Relaxed crystal structures

CeNi2B2 (I4/mmm), relaxed in r2SCAN:
{"group": "I4/mmm", "cell": {"a": 3.528, "c": 10.136}, "sites": [["Ce", "2a", 0, 0, 0], ["Ni", "4d", 0, 0.5, 0.25], ["B", "4e", 0, 0, 0.3457]]}

CeIr2B2 (Fddd), relaxed in PBE:
{"group": "Fddd", "origin": 2, "cell": {"a": 6.048, "b": 9.384, "c": 10.625}, "sites": [["Ce", "8a", 0.125, 0.125, 0.125], ["Ir", "16g", 0.125, 0.125, 0.495], ["B", "16f", 0.125, 0.4449, 0.125]]}

CeRh2B2 (Fddd), relaxed in r2SCAN:
{"group": "Fddd", "origin": 2, "cell": {"a": 6.17, "b": 9.294, "c": 10.338}, "sites": [["Ce", "8a", 0.125, 0.125, 0.125], ["Rh", "16g", 0.125, 0.125, 0.4926], ["B", "16f", 0.125, 0.4461, 0.125]]}

CePt2B2 (Fddd), relaxed in r2SCAN:
{"group": "Fddd", "origin": 2, "cell": {"a": 6.348, "b": 10.116, "c": 9.818}, "sites": [["Ce", "8a", 0.125, 0.125, 0.125], ["Pt", "16g", 0.125, 0.125, 0.4844], ["B", "16f", 0.125, 0.4511, 0.125]]}

CeIr2B2 (I4/mmm), relaxed in r2SCAN:
{"group": "I4/mmm", "cell": {"a": 3.872, "c": 9.977}, "sites": [["Ce", "2a", 0, 0, 0], ["Ir", "4d", 0, 0.5, 0.25], ["B", "4e", 0, 0, 0.3441]]}
